Relaxed structures from a DFT study of Sn on S's site in free-standing monolayer SnS (puckered)

They can include metastable forms and reference structures, such as a clean host or a free molecule. Learned potentials proposed many of the starting structures, and made any amorphous part.

A slab (S49Sn51), relaxed in HSE06:
100
Lattice="19.8228 0 0 0 22.1929 0 0 0 19" pbc="T T F"
Sn 0.062 22.024 7.619
Sn 0.021 17.644 7.688
Sn 15.821 0.093 7.838
Sn 0.006 13.238 7.837
Sn 15.859 13.249 7.828
Sn 3.969 13.253 7.844
Sn 7.92 13.288 7.84
Sn 11.901 13.28 7.836
Sn 4.002 17.706 7.78
Sn 7.96 17.691 7.772
Sn 11.919 17.727 7.785
Sn 15.879 17.757 7.796
Sn 4.022 0.028 7.925
Sn 7.949 0.004 7.889
Sn 11.877 0.026 7.857
Sn 7.895 8.809 7.934
Sn 15.864 8.835 7.94
Sn 11.851 8.852 7.906
S 17.834 20.416 7.884
Sn 7.869 4.438 8.021
Sn 11.888 4.446 7.968
Sn 15.882 4.483 8.014
Sn 0.002 8.809 7.989
Sn 3.931 8.809 7.992
S 2.064 20.353 7.977
S 2.008 15.963 8.141
S 17.831 15.977 8.135
Sn 3.814 4.34 8.209
S 13.872 11.524 8.237
S 9.912 11.574 8.242
S 5.973 15.964 8.177
S 9.949 15.966 8.155
S 13.919 16.02 8.198
S 5.977 20.446 8.215
S 9.92 20.452 8.2
S 13.878 20.494 8.169
S 9.89 2.714 8.324
S 13.893 2.706 8.329
Sn 0.01 4.363 8.277
S 9.88 7.079 8.336
S 13.836 7.152 8.321
S 1.987 11.529 8.277
S 5.951 11.539 8.266
S 17.841 11.527 8.26
S 5.877 2.679 8.44
S 5.919 7.078 8.371
S 17.848 7.098 8.414
S 1.966 7.094 8.476
S 17.792 2.735 8.571
S 1.887 2.549 8.873
S 0.002 18.209 10.194
S 0 13.799 10.34
S 15.866 13.79 10.338
S 3.956 18.206 10.308
S 7.974 18.153 10.287
S 11.932 18.207 10.295
S 15.983 18.35 10.325
S 15.797 0.332 10.395
S 7.975 0.416 10.429
S 11.879 0.434 10.395
S 7.93 9.371 10.437
S 11.861 9.381 10.417
S 15.839 9.376 10.447
S 3.969 13.804 10.354
S 7.945 13.814 10.353
S 11.925 13.808 10.352
Sn 17.981 20.066 10.367
S 4.099 0.221 10.505
Sn 0.042 0.552 10.451
S 7.91 4.883 10.543
S 11.886 4.897 10.491
S 15.782 5.016 10.515
S 3.973 9.381 10.494
S 19.813 9.385 10.492
Sn 1.958 19.991 10.484
S 3.963 4.968 10.667
Sn 1.993 15.54 10.681
Sn 5.961 15.545 10.71
Sn 13.892 15.533 10.716
Sn 17.847 15.541 10.673
Sn 9.929 15.559 10.695
Sn 5.977 19.889 10.734
Sn 9.939 19.904 10.713
Sn 13.911 20.005 10.698
Sn 13.875 2.128 10.822
Sn 9.925 2.185 10.829
S 19.77 4.959 10.755
Sn 1.981 11.122 10.817
Sn 5.959 11.118 10.799
Sn 9.897 11.123 10.774
Sn 13.851 11.113 10.772
Sn 17.822 11.121 10.8
Sn 5.986 2.07 10.923
Sn 9.9 6.621 10.866
Sn 5.956 6.677 10.915
Sn 13.817 6.713 10.859
Sn 1.955 6.691 11.021
Sn 17.781 6.71 10.961
Sn 17.556 2.209 11.095
Sn 2.367 1.988 11.381

A slab (S49Sn51), relaxed in HSE06:
100
Lattice="19.8228 0 0 0 22.1929 0 0 0 19" pbc="T T F"
Sn 11.926 8.829 7.65
Sn 11.891 13.307 7.628
Sn 11.862 4.393 7.729
Sn 15.83 4.423 7.731
Sn 0.013 8.822 7.736
Sn 3.965 8.837 7.734
Sn 15.892 8.814 7.669
Sn 7.942 8.86 7.661
Sn 7.91 13.266 7.668
Sn 15.875 13.306 7.66
Sn 11.839 17.715 7.73
Sn 7.915 4.399 7.801
Sn 0.001 13.312 7.756
Sn 3.937 13.289 7.755
Sn 15.822 17.732 7.782
Sn 7.877 17.786 7.824
Sn 15.736 22.092 7.772
Sn 11.822 22.153 7.827
Sn 19.553 0.126 7.925
Sn 0.138 4.404 7.884
Sn 3.969 4.371 7.914
Sn 3.928 17.77 7.946
Sn 7.841 22.187 7.949
S 17.876 2.651 8.006
S 9.904 11.542 8.003
S 13.894 11.588 8.002
S 13.815 15.96 8.041
Sn 0.024 17.824 8.005
S 13.863 2.675 8.122
S 5.964 7.141 8.114
S 9.937 7.131 8.064
S 13.918 7.071 8.063
S 17.86 7.076 8.113
S 5.91 11.541 8.078
S 1.968 11.552 8.126
S 17.85 11.565 8.077
S 9.834 16.01 8.098
S 9.897 2.668 8.203
S 1.981 7.093 8.177
S 5.89 16.03 8.152
S 17.898 16.07 8.176
S 9.852 20.433 8.241
S 13.804 20.384 8.196
Sn 3.859 0.124 8.254
S 1.956 16.019 8.286
S 17.755 20.423 8.259
S 5.967 2.675 8.359
S 5.851 20.491 8.418
S 2.031 2.666 8.559
S 1.753 20.817 9.034
S 11.865 13.739 10.146
S 11.917 4.933 10.236
S 19.8 9.337 10.249
S 7.961 9.365 10.175
S 11.931 9.359 10.153
S 15.846 9.352 10.171
S 7.909 13.724 10.186
S 15.84 13.781 10.177
S 11.895 0.478 10.333
S 15.817 0.488 10.271
S 15.898 4.833 10.254
S 7.983 5.004 10.286
S 3.963 9.336 10.251
S 3.963 13.729 10.291
S 19.795 13.734 10.29
S 11.85 18.129 10.272
S 15.749 18.06 10.293
Sn 17.901 2.052 10.449
S 19.81 4.934 10.373
S 4.039 5.042 10.375
S 7.925 18.17 10.366
S 7.981 0.483 10.463
Sn 9.949 11.11 10.533
Sn 13.887 11.112 10.532
S 4.014 18.101 10.47
Sn 13.919 6.624 10.594
Sn 17.83 6.644 10.65
Sn 9.962 6.719 10.604
Sn 1.968 11.06 10.644
Sn 5.969 11.075 10.604
Sn 17.816 11.081 10.599
Sn 9.899 15.445 10.607
Sn 13.86 15.532 10.573
S 19.707 18.148 10.577
S 4.126 0.625 10.745
Sn 9.953 2.222 10.739
Sn 13.856 2.249 10.658
Sn 1.996 6.701 10.717
Sn 6.017 6.772 10.661
Sn 5.944 15.477 10.67
Sn 17.796 15.488 10.686
Sn 13.856 19.804 10.708
Sn 9.912 19.892 10.743
Sn 1.97 15.4 10.766
Sn 17.845 20.045 10.819
Sn 0.389 0.046 10.867
Sn 6.101 2.315 10.915
Sn 5.953 19.876 10.886
Sn 2.192 2.371 11.147
Sn 1.901 19.553 11.372

A slab (S49Sn51, net moment 2 μB), relaxed in HSE06:
100
Lattice="19.8228 0 0 0 22.1929 0 0 0 19" pbc="T T F"
Sn 11.905 8.838 7.846
Sn 7.94 8.868 7.826
Sn 3.951 13.273 7.817
Sn 7.927 13.278 7.8
Sn 11.907 13.285 7.785
Sn 15.865 13.278 7.802
Sn 19.818 13.272 7.821
Sn 3.967 17.747 7.847
Sn 7.921 17.723 7.815
Sn 11.878 17.706 7.789
Sn 15.834 17.725 7.823
Sn 19.814 17.726 7.823
Sn 15.788 0.007 7.862
Sn 7.896 4.428 7.924
Sn 11.872 4.435 7.882
Sn 15.863 4.442 7.916
Sn 0.001 8.816 7.887
Sn 3.955 8.843 7.874
Sn 15.886 8.816 7.866
Sn 7.912 22.185 7.9
Sn 11.858 22.185 7.868
Sn 3.958 0.044 7.996
Sn 3.93 4.387 8.001
Sn 19.77 22.122 7.961
Sn 0.089 4.37 8.08
S 9.916 7.122 8.249
S 1.974 11.543 8.226
S 5.933 11.547 8.203
S 17.842 11.546 8.219
S 9.921 11.553 8.184
S 13.888 11.55 8.192
S 1.975 16.015 8.212
S 5.942 15.986 8.194
S 9.896 15.977 8.17
S 13.853 15.969 8.163
S 17.838 16.002 8.195
S 1.994 20.413 8.207
S 9.895 20.439 8.235
S 13.844 20.445 8.232
S 17.778 20.423 8.168
S 9.892 2.702 8.285
S 13.864 2.705 8.27
S 17.84 2.672 8.31
S 1.974 7.106 8.324
S 13.894 7.094 8.26
S 17.854 7.076 8.312
S 5.966 7.154 8.258
S 5.933 20.457 8.284
S 5.937 2.68 8.376
S 2.028 2.659 8.655
S 7.949 9.385 10.342
S 3.957 13.778 10.335
S 7.927 13.763 10.318
S 11.893 13.772 10.302
S 15.854 13.787 10.318
S 19.816 13.777 10.336
S 7.939 18.175 10.339
S 11.879 18.166 10.315
S 15.82 18.163 10.344
S 7.962 0.436 10.431
S 15.765 0.45 10.404
S 11.86 0.462 10.391
S 7.938 4.945 10.432
S 11.892 4.919 10.405
S 15.863 4.885 10.449
S 3.967 9.362 10.387
S 11.908 9.357 10.355
S 15.855 9.356 10.371
S 19.813 9.357 10.397
S 3.98 18.176 10.385
S 19.795 18.214 10.361
S 4.025 5.039 10.472
S 4.062 0.378 10.55
S 0 4.922 10.572
Sn 5.96 11.103 10.733
Sn 9.932 11.114 10.715
Sn 13.879 11.101 10.722
Sn 17.831 11.095 10.748
Sn 1.977 15.499 10.73
Sn 5.95 15.508 10.714
Sn 9.914 15.498 10.698
Sn 13.872 15.53 10.694
Sn 17.825 15.514 10.718
Sn 1.954 19.893 10.693
Sn 9.911 19.906 10.745
Sn 13.861 19.881 10.744
Sn 17.866 20 10.681
Sn 9.905 2.204 10.802
Sn 13.801 2.213 10.786
Sn 17.667 2.18 10.775
Sn 13.876 6.645 10.786
Sn 5.994 6.744 10.799
Sn 9.915 6.669 10.779
Sn 17.84 6.65 10.847
Sn 1.977 11.094 10.755
Sn 5.962 19.916 10.792
Sn 0.151 0.336 10.878
Sn 5.995 2.147 10.887
Sn 1.999 6.699 10.862
Sn 2.312 2.267 11.215

A slab (S49Sn51, charge -1, net moment 1 μB), relaxed in r2SCAN+rVV10:
100
Lattice="19.7938 0 0 0 21.7673 0 0 0 19" pbc="T T F"
Sn 7.904 13.041 7.734
Sn 11.891 13.041 7.734
Sn 7.923 17.38 7.748
Sn 11.872 17.38 7.748
Sn 7.918 8.701 7.819
Sn 11.877 8.701 7.819
Sn 3.943 13.048 7.782
Sn 15.852 13.048 7.782
Sn 0.001 13.057 7.815
Sn 0.001 17.434 7.837
Sn 3.975 17.428 7.812
Sn 15.821 17.428 7.812
Sn 7.92 0.027 7.906
Sn 11.876 0.027 7.906
Sn 0.001 8.645 7.92
Sn 3.925 8.664 7.888
Sn 15.87 8.663 7.887
Sn 0.001 21.647 7.907
Sn 3.971 0.036 7.986
Sn 15.824 0.036 7.986
Sn 3.887 4.309 8.042
Sn 15.908 4.309 8.041
Sn 7.888 4.361 7.953
Sn 11.907 4.361 7.952
S 9.898 15.637 8.146
Sn 0.001 4.217 8.216
S 5.912 11.315 8.205
S 9.898 11.324 8.18
S 13.883 11.315 8.205
S 5.964 15.644 8.164
S 13.831 15.645 8.164
S 1.977 15.702 8.224
S 17.818 15.702 8.224
S 5.944 6.992 8.316
S 9.898 6.969 8.294
S 13.851 6.992 8.316
S 1.97 11.327 8.26
S 17.825 11.327 8.26
S 2.034 19.97 8.275
S 5.962 20.043 8.294
S 13.833 20.043 8.294
S 17.761 19.971 8.274
S 9.898 20.054 8.264
S 5.92 2.62 8.435
S 13.875 2.62 8.435
S 9.898 2.652 8.363
S 1.958 6.937 8.421
S 17.837 6.936 8.421
S 2.01 2.566 8.718
S 17.785 2.567 8.717
S 7.918 13.489 10.25
S 11.877 13.489 10.249
S 7.928 9.217 10.326
S 11.867 9.217 10.326
S 0.001 13.536 10.33
S 3.965 13.53 10.299
S 15.83 13.53 10.298
S 4.02 17.766 10.337
S 7.949 17.779 10.275
S 11.846 17.779 10.276
S 15.775 17.766 10.337
S 7.957 0.42 10.444
S 11.838 0.42 10.444
S 0.001 9.203 10.425
S 3.962 9.199 10.392
S 15.833 9.198 10.391
S 0.001 17.825 10.383
S 4.082 0.305 10.541
S 15.714 0.306 10.541
S 7.921 4.843 10.465
S 11.874 4.843 10.465
S 4.014 4.911 10.521
S 15.781 4.911 10.521
S 0.001 4.815 10.699
Sn 5.951 10.943 10.747
Sn 13.845 10.942 10.747
Sn 9.898 10.967 10.723
Sn 9.898 15.212 10.686
Sn 5.942 15.273 10.705
Sn 13.853 15.273 10.705
Sn 0.001 0.357 10.756
Sn 9.898 6.577 10.834
Sn 1.984 10.935 10.798
Sn 17.811 10.935 10.797
Sn 1.995 15.266 10.753
Sn 17.8 15.266 10.753
Sn 5.947 19.491 10.806
Sn 9.898 19.512 10.768
Sn 13.848 19.492 10.806
Sn 1.903 19.628 10.796
Sn 17.892 19.628 10.796
Sn 5.972 2.106 10.945
Sn 13.824 2.106 10.945
Sn 9.898 2.174 10.879
Sn 5.967 6.626 10.864
Sn 13.828 6.626 10.863
Sn 1.991 6.567 10.968
Sn 17.804 6.567 10.968
Sn 2.241 2.103 11.266
Sn 17.554 2.104 11.265

A slab (S49Sn51, charge -1, net moment 1 μB), relaxed in r2SCAN+rVV10:
100
Lattice="19.7938 0 0 0 21.7673 0 0 0 19" pbc="T T F"
Sn 3.942 8.691 7.628
Sn 7.93 8.726 7.576
Sn 11.896 8.707 7.611
Sn 15.869 8.687 7.647
Sn 7.907 13.039 7.569
Sn 0 13.085 7.633
Sn 3.941 13.072 7.609
Sn 11.885 13.055 7.554
Sn 15.85 13.083 7.606
Sn 7.911 17.401 7.627
Sn 11.854 17.365 7.603
Sn 7.916 0.005 7.706
Sn 3.931 4.325 7.725
Sn 15.862 4.335 7.736
Sn 7.903 4.356 7.689
Sn 11.888 4.357 7.679
Sn -0.001 8.678 7.657
Sn 15.81 17.415 7.68
Sn 3.956 17.457 7.699
Sn 19.777 17.476 7.704
Sn 15.829 21.706 7.729
Sn 11.884 21.757 7.711
Sn 3.97 0.006 7.75
Sn 0.045 4.272 7.787
S 5.952 7.006 8.039
S 9.91 6.99 8.046
S 1.97 11.339 8.049
S 5.905 11.322 8.008
S 9.883 11.3 7.977
S 13.887 11.338 8.009
S 9.873 15.64 8.016
S 13.787 15.604 7.985
S 5.942 15.671 8.036
S 9.899 2.635 8.113
S 13.858 2.629 8.138
S 17.814 2.561 8.127
S 17.831 6.949 8.121
S 1.961 6.962 8.112
S 13.88 6.97 8.073
S 17.824 11.348 8.052
S 1.972 15.724 8.087
S 17.826 15.705 8.077
S 2.016 19.999 8.054
S 5.963 20.021 8.131
S 9.893 20.04 8.1
S 13.828 19.991 8.136
S 17.75 19.963 8.146
S 5.934 2.625 8.161
S 2.014 2.571 8.253
Sn 19.789 0.055 8.37
S 3.954 9.169 10.145
S 7.924 9.19 10.094
S 11.893 9.192 10.121
S 11.847 13.439 10.07
S 3.959 13.511 10.135
S 7.906 13.457 10.093
S 15.836 13.532 10.131
S 11.828 17.778 10.142
S 7.942 0.445 10.233
S 11.855 0.446 10.233
S 11.878 4.842 10.195
S 4.018 4.915 10.214
S 7.929 4.852 10.196
S 15.841 9.182 10.158
S 19.79 9.182 10.174
S 0.004 13.515 10.157
S 15.681 17.626 10.198
S 4.016 17.79 10.241
S 7.938 17.805 10.159
S 4.043 0.361 10.298
S 15.763 0.415 10.27
S 0.009 4.778 10.306
S 15.839 4.812 10.26
S 0.008 17.849 10.256
Sn 5.948 10.904 10.543
Sn 9.913 10.943 10.518
Sn 13.859 10.934 10.545
Sn 9.906 15.162 10.543
Sn 13.868 15.289 10.539
Sn 1.952 19.595 10.55
Sn 17.756 2.073 10.645
Sn 9.897 2.192 10.64
Sn 5.968 6.634 10.585
Sn 9.9 6.585 10.584
Sn 13.868 6.57 10.61
Sn 1.98 10.906 10.578
Sn 17.815 10.915 10.582
Sn 1.983 15.242 10.603
Sn 5.944 15.233 10.562
Sn 17.805 15.258 10.599
Sn 13.846 19.437 10.643
Sn 9.893 19.535 10.613
Sn 5.941 2.148 10.685
Sn 13.823 2.176 10.663
Sn 1.991 6.546 10.652
Sn 17.84 6.525 10.657
Sn 5.96 19.539 10.652
Sn 17.868 19.657 10.691
Sn 2.159 2.177 10.847
Sn 0.081 0.169 11.446

A slab (S49Sn51, charge -1, net moment 1 μB), relaxed in HSE06:
100
Lattice="19.8228 0 0 0 22.1929 0 0 0 19" pbc="T T F"
Sn 3.941 8.834 7.634
Sn 7.938 8.872 7.591
Sn 11.917 8.853 7.624
Sn -0.002 13.317 7.634
Sn 3.944 13.297 7.607
Sn 7.913 13.265 7.569
Sn 11.898 13.288 7.566
Sn 15.875 13.323 7.614
Sn 7.924 17.714 7.626
Sn 11.866 17.67 7.601
Sn 3.931 4.379 7.747
Sn 7.915 4.419 7.705
Sn 11.906 4.422 7.698
Sn 15.893 8.83 7.661
Sn 19.818 8.819 7.665
Sn 15.825 17.734 7.694
Sn 3.962 17.781 7.701
Sn 19.809 17.801 7.695
Sn 15.849 22.111 7.738
Sn 3.988 22.174 7.75
Sn 7.938 22.172 7.713
Sn 11.908 22.153 7.726
Sn 0.042 4.315 7.813
Sn 15.892 4.389 7.763
S 9.892 11.528 7.93
S 13.81 15.917 7.934
S 5.955 7.147 8.001
S 9.927 7.137 8.015
S 13.901 7.113 8.045
S 5.91 11.544 7.962
S 1.972 11.566 8.001
S 13.911 11.575 7.969
S 17.849 11.581 8.01
S 9.883 15.942 7.967
S 1.975 16.048 8.035
S 5.945 15.993 7.987
S 17.857 16.029 8.026
S 2.02 20.413 8.011
S 17.839 2.608 8.142
S 5.944 2.684 8.133
S 9.915 2.699 8.083
S 13.879 2.69 8.113
S 1.96 7.1 8.075
S 17.856 7.088 8.092
S 5.982 20.418 8.081
S 9.915 20.436 8.062
S 13.85 20.385 8.104
S 17.786 20.38 8.084
S 2.016 2.613 8.238
Sn 0.004 0.032 8.336
S 3.956 9.352 10.141
S 7.931 9.377 10.098
S 11.909 9.389 10.123
S 7.907 13.725 10.085
S 11.86 13.707 10.072
S 0.009 13.789 10.147
S 3.961 13.784 10.123
S 15.866 13.818 10.129
S 11.841 18.114 10.132
S 7.951 18.154 10.15
S 7.961 0.456 10.231
S 11.874 0.465 10.237
S 11.896 4.945 10.205
S 4.014 5.014 10.224
S 7.939 4.961 10.201
S 15.865 9.373 10.16
S 19.819 9.373 10.17
S 15.7 17.964 10.205
S 0.02 18.226 10.236
S 4.016 18.164 10.233
S 4.068 0.355 10.288
S 15.782 0.424 10.273
S 0.01 4.882 10.312
S 15.861 4.917 10.272
Sn 5.969 6.74 10.539
Sn 9.914 6.69 10.544
Sn 1.981 11.099 10.522
Sn 5.949 11.092 10.488
Sn 9.921 11.138 10.464
Sn 13.881 11.13 10.495
Sn 17.842 11.109 10.53
Sn 9.914 15.432 10.486
Sn 1.985 15.522 10.54
Sn 5.95 15.507 10.5
Sn 17.836 15.544 10.538
Sn 13.886 15.574 10.48
Sn 1.956 19.968 10.496
Sn 17.779 2.061 10.639
Sn 5.952 2.152 10.645
Sn 9.914 2.208 10.599
Sn 13.845 2.192 10.628
Sn 17.867 6.628 10.621
Sn 1.989 6.656 10.608
Sn 13.888 6.673 10.573
Sn 13.866 19.771 10.599
Sn 5.972 19.901 10.595
Sn 9.91 19.878 10.563
Sn 17.927 20.053 10.62
Sn 2.186 2.178 10.815
Sn 0.1 0.155 11.434

A slab (S49Sn51, charge -2), relaxed in r2SCAN+rVV10:
100
Lattice="19.7938 0 0 0 21.7673 0 0 0 19" pbc="T T F"
Sn 7.902 13.041 7.736
Sn 11.896 13.04 7.734
Sn 7.91 8.723 7.81
Sn 11.887 8.724 7.81
Sn 3.93 13.096 7.836
Sn 15.868 13.094 7.835
Sn 7.922 17.362 7.804
Sn 11.877 17.362 7.804
Sn 0.002 8.659 7.946
Sn 3.917 8.674 7.899
Sn 15.881 8.675 7.898
Sn 0.003 13.117 7.897
Sn 3.951 17.458 7.916
Sn 15.848 17.454 7.916
Sn 0.008 21.544 7.869
Sn 7.901 0.007 7.978
Sn 11.897 0.008 7.978
Sn 3.888 4.285 8.046
Sn 7.879 4.343 7.965
Sn 11.919 4.343 7.965
Sn 15.91 4.287 8.045
Sn 0.003 17.531 8.025
Sn 3.914 21.709 8.112
Sn 15.885 21.712 8.109
Sn 0.003 4.175 8.205
S 5.886 11.337 8.207
S 9.899 11.294 8.157
S 13.912 11.336 8.206
S 5.987 15.618 8.194
S 9.9 15.622 8.181
S 13.812 15.618 8.193
S 5.932 7.004 8.31
S 9.899 6.999 8.266
S 13.865 7.006 8.31
S 1.961 11.361 8.301
S 17.837 11.361 8.3
S 1.958 15.739 8.346
S 17.84 15.736 8.346
S 9.899 20.054 8.326
S 9.899 2.646 8.383
S 1.953 6.942 8.423
S 17.845 6.942 8.422
S 5.966 20.009 8.394
S 13.834 20.011 8.392
S 5.923 2.608 8.464
S 13.875 2.609 8.463
S 2.046 19.9 8.597
S 17.756 19.906 8.596
S 2.024 2.554 8.716
S 17.773 2.556 8.716
S 7.933 13.436 10.244
S 11.867 13.436 10.242
S 7.918 9.228 10.31
S 11.879 9.229 10.31
S 7.972 17.754 10.334
S 11.829 17.755 10.334
S 3.956 9.205 10.4
S 15.842 9.205 10.398
S 0.002 13.548 10.418
S 3.969 13.539 10.353
S 15.829 13.538 10.352
S 4.11 17.656 10.429
S 15.689 17.655 10.429
S 7.96 0.435 10.504
S 11.84 0.436 10.504
S 4.016 4.906 10.523
S 7.928 4.875 10.46
S 11.871 4.876 10.46
S 15.782 4.908 10.522
S 0.002 9.208 10.451
S 4.094 0.328 10.64
S 15.704 0.329 10.637
S 0.001 17.786 10.598
Sn 0.002 0.247 10.674
S 0.002 4.805 10.684
Sn 5.954 10.958 10.746
Sn 9.899 10.998 10.704
Sn 13.844 10.959 10.746
Sn 9.901 15.14 10.712
Sn 5.933 15.305 10.741
Sn 13.867 15.304 10.741
Sn 9.899 6.619 10.806
Sn 1.985 10.94 10.826
Sn 17.813 10.939 10.826
Sn 9.899 19.495 10.822
Sn 9.899 2.187 10.904
Sn 5.959 6.64 10.853
Sn 13.839 6.642 10.852
Sn 2.002 15.281 10.863
Sn 17.796 15.279 10.863
Sn 5.955 19.433 10.894
Sn 13.845 19.434 10.892
Sn 5.965 2.127 10.984
Sn 13.835 2.129 10.983
Sn 1.99 6.549 10.963
Sn 17.808 6.549 10.962
Sn 1.83 19.631 11.16
Sn 17.968 19.633 11.159
Sn 2.159 2.064 11.266
Sn 17.64 2.064 11.266

A slab (S49Sn51, charge -2), relaxed in r2SCAN+rVV10:
100
Lattice="19.7938 0 0 0 21.7673 0 0 0 19" pbc="T T F"
Sn 7.909 8.72 7.529
Sn 11.888 8.72 7.529
Sn 7.905 13.037 7.471
Sn 11.892 13.036 7.471
Sn 3.92 8.68 7.612
Sn 15.878 8.679 7.612
Sn 0.001 13.122 7.618
Sn 3.931 13.107 7.567
Sn 15.866 13.106 7.567
Sn 7.927 17.368 7.57
Sn 11.87 17.368 7.57
Sn 7.905 0.005 7.741
Sn 11.892 0.005 7.74
Sn 7.89 4.349 7.7
Sn 11.908 4.348 7.7
Sn 0.002 8.669 7.653
Sn 3.963 17.461 7.705
Sn 15.834 17.462 7.704
Sn 3.892 4.289 7.786
Sn 15.906 4.289 7.786
Sn 0.001 17.541 7.771
Sn 3.946 21.717 7.832
Sn 15.852 21.718 7.83
Sn 0.003 4.203 7.888
S 5.885 11.34 7.934
S 9.899 11.28 7.878
S 13.913 11.339 7.934
S 5.997 15.62 7.946
S 9.899 15.621 7.945
S 13.8 15.621 7.946
S 5.929 6.997 8.022
S 9.899 7.002 7.996
S 13.868 6.996 8.021
S 1.964 11.369 8.015
S 17.833 11.369 8.015
S 9.898 2.642 8.131
S 1.954 6.953 8.127
S 17.844 6.952 8.128
S 1.961 15.743 8.083
S 17.835 15.743 8.083
S 9.899 20.059 8.098
S 5.927 2.623 8.2
S 13.871 2.622 8.2
S 2.058 19.938 8.222
S 17.741 19.938 8.223
S 5.979 19.997 8.154
S 13.819 19.998 8.154
S 1.996 2.533 8.344
S 17.802 2.532 8.343
Sn 0.001 0.017 8.549
S 7.913 9.224 10.028
S 11.885 9.222 10.029
S 7.939 13.41 9.98
S 11.86 13.411 9.981
S 3.956 9.204 10.112
S 15.842 9.203 10.112
S 0.001 13.534 10.14
S 3.965 13.54 10.088
S 15.832 13.539 10.089
S 7.978 17.756 10.106
S 11.82 17.756 10.107
S 7.928 4.887 10.194
S 11.869 4.887 10.193
S 0.002 9.216 10.157
S 4.142 17.609 10.222
S 15.657 17.612 10.221
S 7.95 0.449 10.264
S 11.847 0.449 10.264
S 4.009 4.918 10.26
S 15.79 4.916 10.26
S 0.002 17.814 10.332
S 4.073 0.347 10.367
S 15.726 0.347 10.366
S 0.002 4.803 10.384
Sn 9.899 10.992 10.427
Sn 9.899 6.63 10.54
Sn 1.986 10.942 10.541
Sn 17.812 10.941 10.541
Sn 5.951 10.955 10.472
Sn 13.847 10.954 10.472
Sn 9.898 15.112 10.466
Sn 5.933 15.293 10.495
Sn 13.864 15.293 10.494
Sn 5.957 6.654 10.57
Sn 13.841 6.653 10.569
Sn 1.992 15.272 10.595
Sn 17.804 15.272 10.594
Sn 9.899 19.499 10.594
Sn 5.946 2.142 10.722
Sn 13.852 2.141 10.722
Sn 9.899 2.198 10.655
Sn 1.979 6.56 10.671
Sn 17.819 6.559 10.671
Sn 5.964 19.429 10.654
Sn 13.834 19.43 10.654
Sn 1.887 19.647 10.774
Sn 17.91 19.647 10.775
Sn 2.134 2.113 10.939
Sn 17.666 2.11 10.937
Sn 0.005 0.177 11.53

A slab (S49Sn51, charge -2), relaxed in HSE06:
100
Lattice="19.8228 0 0 0 22.1929 0 0 0 19" pbc="T T F"
Sn 7.916 8.847 7.53
Sn 11.907 8.847 7.53
Sn 7.916 13.253 7.458
Sn 11.907 13.253 7.458
Sn 15.887 13.33 7.55
Sn 0 8.794 7.635
Sn 3.919 8.804 7.6
Sn 15.904 8.805 7.6
Sn 0 13.345 7.596
Sn 3.937 13.33 7.55
Sn 7.945 17.665 7.566
Sn 11.878 17.665 7.565
Sn 7.898 4.391 7.727
Sn 11.925 4.391 7.727
Sn 3.975 17.772 7.711
Sn 15.848 17.772 7.711
Sn 3.892 4.323 7.811
Sn 15.931 4.323 7.811
S 9.912 11.49 7.803
Sn 0.001 17.867 7.766
Sn 3.962 22.099 7.838
Sn 15.862 22.099 7.838
Sn 7.915 22.153 7.767
Sn 11.908 22.153 7.767
Sn 0 4.224 7.911
S 1.967 11.59 7.943
S 5.886 11.557 7.867
S 13.938 11.558 7.867
S 17.857 11.59 7.942
S 6.001 15.926 7.882
S 9.912 15.907 7.885
S 13.823 15.926 7.881
S 5.93 7.12 7.975
S 9.912 7.131 7.957
S 13.893 7.12 7.975
S 1.958 16.06 8.017
S 17.866 16.06 8.017
S 9.912 2.686 8.114
S 1.951 7.077 8.075
S 17.871 7.077 8.076
S 5.991 20.37 8.121
S 9.912 20.44 8.07
S 13.833 20.37 8.121
S 5.931 2.665 8.189
S 13.892 2.665 8.189
S 2.047 20.347 8.169
S 17.777 20.348 8.169
S 1.999 2.558 8.345
S 17.823 2.558 8.345
Sn 0.001 -0.001 8.534
S 7.915 9.4 10.016
S 11.908 9.401 10.016
S 7.946 13.654 9.96
S 11.878 13.654 9.96
S 0 9.399 10.125
S 3.953 9.378 10.087
S 15.87 9.379 10.087
S 0 13.79 10.107
S 3.963 13.806 10.063
S 15.86 13.806 10.062
S 7.993 18.073 10.097
S 11.831 18.074 10.097
S 7.936 4.986 10.205
S 11.887 4.987 10.206
S 4.148 17.933 10.222
S 15.676 17.933 10.222
S 7.963 0.445 10.282
S 11.86 0.445 10.282
S 3.999 5.012 10.268
S 15.824 5.013 10.268
Sn 9.912 11.176 10.345
S 0.001 18.179 10.319
S 4.09 0.32 10.368
S 15.733 0.32 10.369
S 0 4.904 10.379
Sn 5.951 11.133 10.396
Sn 13.873 11.134 10.396
Sn 9.912 15.355 10.396
Sn 5.942 15.558 10.419
Sn 13.882 15.558 10.419
Sn 9.911 6.729 10.494
Sn 5.955 6.751 10.516
Sn 13.868 6.752 10.516
Sn 1.984 11.127 10.46
Sn 17.839 11.127 10.46
Sn 1.991 15.538 10.514
Sn 17.832 15.538 10.514
Sn 9.912 2.194 10.627
Sn 1.974 6.666 10.615
Sn 17.849 6.666 10.616
Sn 5.973 19.745 10.609
Sn 13.851 19.745 10.609
Sn 9.912 19.819 10.55
Sn 5.947 2.127 10.699
Sn 13.877 2.128 10.699
Sn 1.869 20.027 10.712
Sn 17.955 20.027 10.712
Sn 2.159 2.082 10.922
Sn 17.664 2.082 10.922
Sn 0 0.156 11.542
